Relaxed surfaces of NiMg4Cu4O9 (C2/m)

Miller indices refer to the conventional cell with roughly a = 27.9 Å, b = 4.1 Å, c = 3.1 Å, beta = 93.2°. A slab's termination, or an adsorbate's site, needn't be the most stable one. Unless it was free, the lattice is the bulk crystal's, which may come from another functional.

A (80-1) slab (32 Cu, 32 Mg, 8 Ni and 72 O atoms), relaxed in HSE06+D4 with the first 72 atoms held:
144
Lattice="8.1385 0 0 -2.0336 18.0714 0 0 0 22.5625" pbc="T T F"
O 2.04 16.021 6.089
O 6.11 16.021 6.089
Cu 2.039 17.971 6.067
Cu 6.108 17.971 6.067
O 0.008 18.05 6.06
O 4.077 18.05 6.06
O 0.008 1.883 6.216
Cu 2.042 1.869 6.223
O 4.078 1.883 6.216
Cu 6.111 1.869 6.223
Mg 0.006 16.021 6.326
Mg 4.075 16.021 6.326
Cu 0.005 3.79 6.433
O 2.041 3.819 6.433
Cu 4.074 3.79 6.433
O 6.11 3.819 6.433
O 0.006 13.923 6.488
Mg 2.04 13.935 6.478
O 4.075 13.923 6.488
Mg 6.109 13.935 6.478
Cu 2.041 5.744 6.683
Cu 6.11 5.744 6.683
Ni 0.005 11.893 6.734
O 2.04 11.858 6.683
Ni 4.074 11.893 6.734
O 6.109 11.858 6.683
O 0.005 5.694 6.847
O 4.074 5.694 6.847
O 0.005 9.785 6.788
Mg 2.04 9.846 6.836
O 4.074 9.785 6.788
Mg 6.109 9.846 6.836
O 2.04 7.702 6.866
O 6.109 7.702 6.866
Mg 0.005 7.755 6.907
Mg 4.074 7.755 6.907
O 0.007 16.087 8.426
O 4.076 16.087 8.426
O 2.04 14.086 8.548
O 6.109 14.086 8.548
Cu 2.04 16.033 8.607
Cu 6.109 16.033 8.607
Mg 0.005 14.071 8.675
Mg 4.075 14.071 8.675
Cu 0.006 17.967 8.723
O 2.041 17.957 8.735
Cu 4.075 17.967 8.723
O 6.11 17.957 8.735
Cu 0.003 1.784 8.83
Cu 4.073 1.784 8.83
O 0.005 11.972 8.809
Mg 2.039 11.99 8.787
O 4.074 11.972 8.809
Mg 6.109 11.99 8.787
O 2.039 1.797 8.896
O 6.108 1.797 8.896
Ni 0.005 9.881 8.919
O 2.039 9.861 8.925
Ni 4.074 9.881 8.919
O 6.108 9.861 8.925
Cu 2.039 3.712 9.04
Cu 6.108 3.712 9.04
Mg 0.004 5.662 9.038
Mg 4.073 5.662 9.038
O 0.004 7.749 8.997
O 4.074 7.749 8.997
Mg 2.039 7.765 9.036
Mg 6.108 7.765 9.036
O 0.003 3.649 9.241
O 4.072 3.649 9.241
O 2.039 5.66 9.19
O 6.108 5.66 9.19
O 0.006 14.066 10.808
O 4.075 14.066 10.808
O 2.04 12.059 10.859
O 6.109 12.059 10.859
O 0.005 9.971 11.038
Mg 2.039 9.957 11.005
O 4.074 9.971 11.038
Mg 6.108 9.957 11.005
Mg 0.005 12.052 10.98
Mg 4.074 12.052 10.98
Cu 2.04 14.01 10.983
Cu 6.109 14.01 10.983
Ni 0.004 7.84 11.119
Ni 4.074 7.84 11.119
O 2.039 7.865 11.115
O 6.108 7.865 11.115
O 2.04 15.927 11.111
O 6.109 15.927 11.111
Mg 2.039 5.737 11.25
Mg 6.108 5.737 11.25
O 0.004 5.758 11.222
O 4.073 5.758 11.222
Cu 0.006 15.947 11.162
Cu 4.075 15.947 11.162
O 0.004 17.849 11.245
O 4.073 17.849 11.245
Cu 2.039 17.842 11.265
Cu 6.108 17.842 11.265
Cu 2.037 1.706 11.375
Cu 6.107 1.706 11.375
Mg 0.003 3.671 11.353
Mg 4.072 3.671 11.353
O 0.002 1.657 11.541
O 4.071 1.657 11.541
O 2.038 3.652 11.459
O 6.107 3.652 11.459
Mg 0.005 9.96 13.105
Mg 4.074 9.96 13.105
O 0.004 7.942 13.245
Mg 2.038 7.883 13.188
O 4.073 7.942 13.245
Mg 6.108 7.883 13.188
O 2.039 10.015 13.157
O 6.108 10.015 13.157
O 0.005 12.015 13.158
O 4.075 12.015 13.158
Ni 0.004 5.833 13.294
Ni 4.073 5.833 13.294
O 2.038 5.868 13.346
O 6.108 5.868 13.346
Cu 2.039 11.966 13.303
Cu 6.108 11.966 13.303
O 0.004 3.799 13.516
Mg 2.039 3.778 13.515
O 4.073 3.799 13.516
Mg 6.108 3.778 13.515
Cu 0.005 13.926 13.52
O 2.038 13.894 13.524
Cu 4.075 13.926 13.52
O 6.108 13.894 13.524
Mg 0.003 1.711 13.631
Mg 4.072 1.711 13.631
O 0.002 15.836 13.697
O 4.071 15.836 13.697
Cu 2.038 15.857 13.695
Cu 6.107 15.857 13.695
Cu 0.004 17.829 13.842
O 2.036 17.753 13.843
Cu 4.074 17.829 13.842
O 6.105 17.753 13.843
O 2.037 1.708 13.86
O 6.106 1.708 13.86

A (80-1) slab with OH added as an adsorbate (32 Cu, 1 H, 32 Mg, 8 Ni and 73 O atoms, net moment 1 μB), relaxed in HSE06+D4 with the first 72 atoms held:
146
Lattice="8.1385 0 0 -2.0336 18.0714 0 0 0 22.5625" pbc="T T F"
O 2.04 16.021 6.089
O 6.11 16.021 6.089
Cu 2.039 17.971 6.067
Cu 6.108 17.971 6.067
O 0.008 18.05 6.06
O 4.077 18.05 6.06
O 0.008 1.883 6.216
Cu 2.042 1.869 6.223
O 4.078 1.883 6.216
Cu 6.111 1.869 6.223
Mg 0.006 16.021 6.326
Mg 4.075 16.021 6.326
Cu 0.005 3.79 6.433
O 2.041 3.819 6.433
Cu 4.074 3.79 6.433
O 6.11 3.819 6.433
O 0.006 13.923 6.488
Mg 2.04 13.935 6.478
O 4.075 13.923 6.488
Mg 6.109 13.935 6.478
Cu 2.041 5.744 6.683
Cu 6.11 5.744 6.683
Ni 0.005 11.893 6.734
O 2.04 11.858 6.683
Ni 4.074 11.893 6.734
O 6.109 11.858 6.683
O 0.005 5.694 6.847
O 4.074 5.694 6.847
O 0.005 9.785 6.788
Mg 2.04 9.846 6.836
O 4.074 9.785 6.788
Mg 6.109 9.846 6.836
O 2.04 7.702 6.866
O 6.109 7.702 6.866
Mg 0.005 7.755 6.907
Mg 4.074 7.755 6.907
O 0.007 16.087 8.426
O 4.076 16.087 8.426
O 2.04 14.086 8.548
O 6.109 14.086 8.548
Cu 2.04 16.033 8.607
Cu 6.109 16.033 8.607
Mg 0.005 14.071 8.675
Mg 4.075 14.071 8.675
Cu 0.006 17.967 8.723
O 2.041 17.957 8.735
Cu 4.075 17.967 8.723
O 6.11 17.957 8.735
Cu 0.003 1.784 8.83
Cu 4.073 1.784 8.83
O 0.005 11.972 8.809
Mg 2.039 11.99 8.787
O 4.074 11.972 8.809
Mg 6.109 11.99 8.787
O 2.039 1.797 8.896
O 6.108 1.797 8.896
Ni 0.005 9.881 8.919
O 2.039 9.861 8.925
Ni 4.074 9.881 8.919
O 6.108 9.861 8.925
Cu 2.039 3.712 9.04
Cu 6.108 3.712 9.04
Mg 0.004 5.662 9.038
Mg 4.073 5.662 9.038
O 0.004 7.749 8.997
O 4.074 7.749 8.997
Mg 2.039 7.765 9.036
Mg 6.108 7.765 9.036
O 0.003 3.649 9.241
O 4.072 3.649 9.241
O 2.039 5.66 9.19
O 6.108 5.66 9.19
O 0.006 14.064 10.809
O 4.076 14.064 10.809
O 2.039 12.058 10.86
O 6.109 12.058 10.86
O 0.005 9.971 11.04
Mg 2.038 9.953 11.009
O 4.074 9.975 11.034
Mg 6.109 9.952 11.009
Mg 0.005 12.048 10.984
Mg 4.074 12.05 10.982
Cu 2.04 14.006 10.986
Cu 6.11 14.007 10.986
Ni 0.004 7.839 11.118
Ni 4.073 7.847 11.122
O 2.037 7.865 11.107
O 6.11 7.864 11.107
O 2.04 15.924 11.114
O 6.109 15.924 11.115
Mg 2.031 5.741 11.248
Mg 6.116 5.741 11.247
O 0.004 5.752 11.205
Cu 0.006 15.943 11.169
Cu 4.075 15.943 11.169
Mg 0.003 3.667 11.347
O 0.005 17.846 11.25
Cu 2.039 17.837 11.27
O 4.071 17.846 11.25
Cu 6.108 17.837 11.269
Cu 2.036 1.701 11.375
Cu 6.108 1.701 11.375
O 2.039 3.644 11.445
O 6.106 3.644 11.444
Mg 4.072 3.663 11.362
O 4.073 5.751 11.356
O 0.002 1.652 11.542
O 4.071 1.654 11.549
Mg 0.004 9.952 13.111
Mg 4.073 9.956 13.106
O 0.004 7.933 13.242
Mg 2.042 7.868 13.207
O 4.074 7.925 13.179
Mg 6.105 7.868 13.206
O 2.042 10.007 13.16
O 6.105 10.007 13.16
O 0.005 12.011 13.164
O 4.074 12.014 13.161
Ni 0.004 5.835 13.277
O 2.03 5.857 13.28
O 6.116 5.857 13.279
Cu 2.039 11.961 13.309
Cu 6.108 11.961 13.308
Ni 4.073 5.853 13.358
O 0.003 3.801 13.503
Mg 2.03 3.792 13.501
O 4.073 3.833 13.496
Mg 6.116 3.792 13.501
Cu 0.005 13.923 13.529
O 2.038 13.892 13.529
Cu 4.075 13.924 13.527
O 6.108 13.892 13.529
Mg 0.003 1.714 13.631
Mg 4.072 1.701 13.63
O 0.001 15.837 13.701
O 4.072 15.838 13.701
Cu 2.038 15.854 13.701
Cu 6.108 15.857 13.701
Cu 0.004 17.831 13.847
Cu 4.074 17.831 13.847
O 6.105 17.757 13.848
O 2.043 1.717 13.858
O 6.1 1.718 13.858
O 2.036 17.751 13.851
O 4.074 6.045 15.132
H 4.072 5.148 15.476
